Relaxed structures from a DFT study of the gas-phase protolysis GaF3 + N2H4 → Ga(NH2NH)F2 + HF

They can include metastable forms and fragments. Learned potentials proposed many of the starting structures.

A free molecule (2 F, 1 Ga, 3 H and 2 N atoms, singlet), relaxed in ωB97X-D3(BJ):
8
pbc="F F F"
Ga -1.281 -0.045 0.286
F -2.465 -0.456 1.497
F -1.913 0.581 -1.217
N 0.492 -0.227 0.508
H 0.898 -0.582 1.357
N 1.486 0.097 -0.448
H 1.432 1.079 -0.691
H 1.351 -0.447 -1.292

The reactants' complex (3 F, 1 Ga, 4 H and 2 N atoms, singlet), relaxed in ωB97X-D3(BJ):
10
pbc="F F F"
Ga -1.139 -0.645 -0.56
F -1.08 -0.376 -2.302
F -2.607 -0.162 0.27
F -0.299 -2.091 0.021
N 0.268 0.73 0.024
H 0.78 0.973 -0.825
H -0.195 1.568 0.367
N 1.105 0.215 1.066
H 1.122 -0.797 0.968
H 2.045 0.584 0.97
